Relaxed structures: P6/mmm YSi2(11-20) on P3121 BiPO4(0001)

3 cells of YSi2(11-20) on 2 of BiPO4(0001), with [1-100] along [1-210]; the film is strained by +1.0% and −1.3% in the plane and +0.8% along its normal. The learned potential PET-MAD placed the film on the substrate, for up to three pairs of terminations. DFT then relaxed up to 6 Å on each side of the interface, with the rest of the substrate held and the rest of the film rigid, and the same atoms of each slab alone.

The interface (18 Bi, 72 O, 18 P, 36 Si and 18 Y atoms), relaxed in r2SCAN+rVV10:
162
Lattice="3.4763 6.0212 0 -10.429 6.0212 0 0 0 44.8" pbc="T T F"
O -3.018 3.397 6.739
O -0.487 3.239 6.751
Bi 1.585 2.76 6.929
O -6.991 9.986 6.938
O -4.482 10.322 6.982
P -1.828 3.402 7.597
P -5.702 9.85 7.789
O -1.625 4.7 8.483
O -5.623 8.475 8.459
O -1.831 2.278 8.709
Bi -7.048 5.591 8.668
O 1.297 3.933 8.808
Bi -0.023 6.124 8.783
O -8.635 7.624 8.803
O -5.782 3.879 8.892
O -1.61 7.516 8.926
O -5.649 10.855 9.018
P 1.505 2.762 9.821
P -1.978 8.721 9.795
O 0.306 2.481 10.706
O -3.161 8.364 10.71
O -4.311 3.035 10.786
Bi -1.862 3.18 10.79
O -0.395 5.379 10.831
O -7.774 9.045 10.774
Bi -5.293 9.07 10.831
O -7.429 5.238 10.912
O -5.662 6.908 11.029
O 1.341 7.026 11.112
P -6.531 6.011 11.911
P 0.468 6.074 11.935
O -5.664 5.075 12.764
O 1.289 5.074 12.764
O -7.398 6.772 12.949
O -0.445 6.772 12.949
Bi 1.666 2.886 12.996
O -0.865 3.001 13.042
Bi -1.81 8.907 12.996
O -4.341 9.022 13.042
O -3.203 3.653 13.228
O -6.679 9.675 13.228
P -1.949 3.376 14.07
P -5.425 9.397 14.07
O -1.563 4.6 14.912
O -5.039 10.621 14.912
O -2.166 2.25 15.097
Bi -6.809 6.021 15.144
Bi 0.144 6.021 15.144
O -5.643 8.271 15.097
O -5.643 3.772 15.19
O 1.31 3.772 15.19
O -8.515 7.442 15.376
O -1.563 7.442 15.376
P 1.527 2.646 16.218
P -1.949 8.667 16.218
O 0.274 2.368 17.059
O -3.203 8.389 17.059
O -4.341 3.02 17.245
O -7.818 9.041 17.245
Bi -1.81 3.135 17.291
O -7.398 5.27 17.338
O -0.445 5.27 17.338
Bi -5.287 9.157 17.291
O -5.664 6.968 17.524
O 1.289 6.968 17.524
P -6.531 6.021 18.366
P 0.421 6.021 18.366
O -5.664 5.075 19.207
O 1.289 5.074 19.207
Bi 1.666 2.886 19.439
O -7.398 6.772 19.393
O -0.445 6.772 19.393
Bi -1.81 8.907 19.439
O -0.865 3.001 19.486
O -4.341 9.022 19.486
O -3.203 3.653 19.672
O -6.679 9.675 19.672
P -1.947 3.386 20.5
P -5.417 9.424 20.501
O -1.592 4.596 21.382
O -5.039 10.639 21.375
Bi 0.113 5.99 21.538
O -2.129 2.248 21.555
O 1.238 3.742 21.552
O -5.582 3.766 21.599
O -5.615 8.308 21.564
Bi -6.795 6.026 21.651
O -1.582 7.409 21.782
O -8.475 7.45 21.843
P -8.856 8.716 22.669
P -1.899 8.661 22.666
O -3.21 8.439 23.431
O 0.304 2.407 23.487
O -7.7 9.219 23.516
O -4.199 2.949 23.59
Bi -1.829 3.028 23.603
Bi -5.367 9.21 23.588
O -0.327 5.203 23.708
O -7.302 5.3 23.844
O -5.713 7.119 23.984
O 1.44 6.901 24.061
P 0.517 5.909 24.759
P -6.597 6.207 24.875
O 1.347 4.911 25.603
O -7.627 6.984 25.702
O -5.636 5.436 25.793
O -0.442 6.627 25.75
Bi -3.166 8.259 26.597
Si -1.137 6.021 27.225
Si 1.232 4.513 27.304
Y -8.377 7.387 27.694
Y -4.972 5.312 27.824
Si 2.671 6.41 27.905
Si -5.63 8.405 27.892
Si -4.497 10.5 27.89
Si -0.7 8.345 27.979
Y -1.408 3.333 28.162
Si -2.564 5.474 29.74
Si 0.969 3.392 29.83
Si -7.245 5.339 29.91
Si -6.071 7.323 29.891
Si -0.259 1.337 29.966
Si -3.755 3.396 29.986
Y 0.32 6.342 29.982
Y -3.225 8.366 30.028
Y -6.66 10.353 29.971
Si -2.093 6.252 31.925
Si 2.578 6.254 31.932
Si -0.911 8.259 31.941
Si -4.409 10.287 31.931
Y -1.462 3.305 31.982
Si 1.401 4.247 31.959
Y -4.96 5.276 31.984
Y -8.418 7.3 31.958
Si -5.55 8.275 31.973
Y 0.225 6.225 33.941
Y -3.252 8.232 33.941
Y -6.728 10.239 33.941
Si -0.353 1.209 33.959
Si -3.829 3.216 33.959
Si 0.806 3.209 33.961
Si -7.306 5.223 33.959
Si -2.67 5.216 33.961
Si -6.147 7.223 33.961
Y -1.513 3.212 36.02
Si 1.362 4.19 35.989
Y -4.989 5.219 36.02
Si -2.114 6.197 35.989
Si 2.556 6.251 35.986
Y -8.466 7.226 36.02
Si -5.59 8.204 35.989
Si -0.92 8.258 35.986
Si -4.396 10.266 35.986
Y 0.219 6.224 37.8
Y -3.257 8.231 37.8
Y -6.733 10.238 37.8
Si -0.383 1.158 38.078
Si -3.859 3.165 38.078
Si 0.83 3.258 38.083
Si -7.336 5.172 38.078
Si -2.646 5.265 38.083
Si -6.122 7.272 38.083

The slab of P3121 BiPO4(0001) alone (18 Bi, 72 O and 18 P atoms), relaxed in r2SCAN+rVV10:
108
Lattice="3.4763 6.0212 0 -10.429 6.0212 0 0 0 32" pbc="T T F"
O -0.487 3.239 6.531
O -3.018 3.397 6.518
Bi 1.585 2.76 6.709
O -6.991 9.986 6.718
O -4.482 10.322 6.762
P -1.828 3.402 7.377
P -5.702 9.85 7.568
O -5.623 8.475 8.238
O -1.625 4.7 8.262
Bi -7.048 5.591 8.448
O -1.831 2.278 8.489
O 1.297 3.933 8.588
Bi -0.023 6.124 8.562
O -8.635 7.624 8.583
O -5.782 3.879 8.671
O -1.61 7.516 8.706
O -5.649 10.855 8.798
P 1.505 2.762 9.601
P -1.978 8.721 9.575
O 0.306 2.481 10.486
O -3.161 8.364 10.49
O -4.311 3.035 10.566
Bi -1.862 3.18 10.57
O -0.395 5.379 10.611
O -7.774 9.045 10.554
Bi -5.293 9.07 10.611
O -7.429 5.238 10.692
O -5.662 6.908 10.809
O 1.341 7.026 10.892
P -6.531 6.011 11.691
P 0.468 6.074 11.715
O -5.664 5.075 12.543
O 1.289 5.074 12.543
O -7.398 6.772 12.729
O -0.445 6.772 12.729
Bi 1.666 2.886 12.775
O -0.865 3.001 12.822
Bi -1.81 8.907 12.775
O -4.341 9.022 12.822
O -3.203 3.653 13.008
O -6.679 9.675 13.008
P -1.949 3.376 13.849
P -5.425 9.397 13.849
O -1.563 4.6 14.691
O -5.039 10.621 14.691
O -2.166 2.25 14.877
Bi -6.809 6.021 14.923
Bi 0.144 6.021 14.923
O -5.643 8.271 14.877
O -5.643 3.772 14.97
O 1.31 3.772 14.97
O -8.515 7.442 15.155
O -1.563 7.442 15.155
P 1.527 2.646 15.997
P -1.949 8.667 15.997
O 0.274 2.368 16.839
O -3.203 8.389 16.839
O -4.341 3.02 17.025
O -7.818 9.041 17.025
Bi -1.81 3.135 17.071
O -7.398 5.27 17.118
O -0.445 5.27 17.118
Bi -5.287 9.157 17.071
O -5.664 6.968 17.303
O 1.289 6.968 17.303
P -6.531 6.021 18.145
P 0.421 6.021 18.145
O -5.664 5.075 18.987
O 1.289 5.074 18.987
Bi 1.666 2.886 19.219
O -7.398 6.772 19.173
O -0.445 6.772 19.173
Bi -1.81 8.907 19.219
O -0.865 3.001 19.266
O -4.341 9.022 19.266
O -3.203 3.653 19.451
O -6.679 9.675 19.451
P -1.919 3.479 20.279
P -5.43 9.399 20.3
O -1.546 4.759 21.025
O -5.08 10.605 21.173
O -5.654 8.246 21.309
O -2.085 2.417 21.418
O -5.689 3.799 21.433
O 1.255 3.783 21.429
Bi -6.86 5.971 21.386
Bi 0.218 5.999 21.416
O -8.549 7.452 21.52
O -1.454 7.533 21.542
P -8.852 8.659 22.425
P -1.831 8.717 22.409
O -5.13 6.581 23.208
O 0.36 2.339 23.305
O -7.664 9.017 23.309
O -4.196 3.142 23.41
O -2.979 8.385 23.424
Bi -1.626 3.022 23.479
O -0.578 5.543 23.477
Bi -5.548 8.753 23.539
O -7.207 5.381 23.743
O 1.398 6.956 23.735
P -5.987 6.028 24.421
P 0.354 6.139 24.611
O -6.227 7.327 25.21
O -5.217 5 25.278
Bi -1.896 8.806 25.294
O -0.469 7.228 25.417
O 0.917 5.111 25.489

The strained slab of P6/mmm YSi2(11-20) alone (36 Si and 18 Y atoms), relaxed in r2SCAN+rVV10:
54
Lattice="3.4763 6.0212 0 -10.429 6.0212 0 0 0 24" pbc="T T F"
Si 1.474 4.232 6.916
Si -2.002 6.239 6.916
Si 2.682 6.319 6.916
Si -5.479 8.246 6.916
Si -0.795 8.326 6.916
Si -4.271 10.333 6.916
Y -1.399 3.269 7.166
Y -4.875 5.276 7.166
Y -8.351 7.283 7.166
Si -0.25 1.246 8.984
Si -3.726 3.253 8.984
Si 0.929 3.284 8.984
Si -7.202 5.26 8.984
Si -2.548 5.291 8.984
Y 0.34 6.279 8.968
Si -6.024 7.298 8.984
Y -3.137 8.286 8.969
Y -6.613 10.293 8.969
Y -1.398 3.268 11.024
Si 1.501 4.279 11.004
Y -4.874 5.275 11.024
Si -1.975 6.286 11.004
Si 2.653 6.271 11.002
Y -8.351 7.282 11.024
Si -5.452 8.293 11.004
Si -0.823 8.278 11.002
Si -4.299 10.285 11.002
Si -0.239 1.263 13.004
Si -3.715 3.27 13.004
Si 0.92 3.262 13.006
Si -7.192 5.277 13.004
Si -2.556 5.269 13.006
Y 0.339 6.279 12.987
Si -6.033 7.276 13.006
Y -3.138 8.286 12.987
Y -6.614 10.293 12.987
Si 1.476 4.243 15.035
Si -2 6.251 15.035
Si 2.67 6.305 15.031
Si -5.476 8.258 15.035
Si -0.806 8.312 15.031
Si -4.282 10.319 15.031
Y -1.399 3.266 15.065
Y -4.875 5.272 15.065
Y -8.352 7.28 15.065
Y 0.333 6.278 16.845
Y -3.143 8.285 16.845
Y -6.619 10.292 16.845
Si -0.269 1.212 17.124
Si -3.746 3.219 17.124
Si 0.944 3.312 17.128
Si -7.222 5.226 17.124
Si -2.532 5.319 17.128
Si -6.008 7.326 17.128
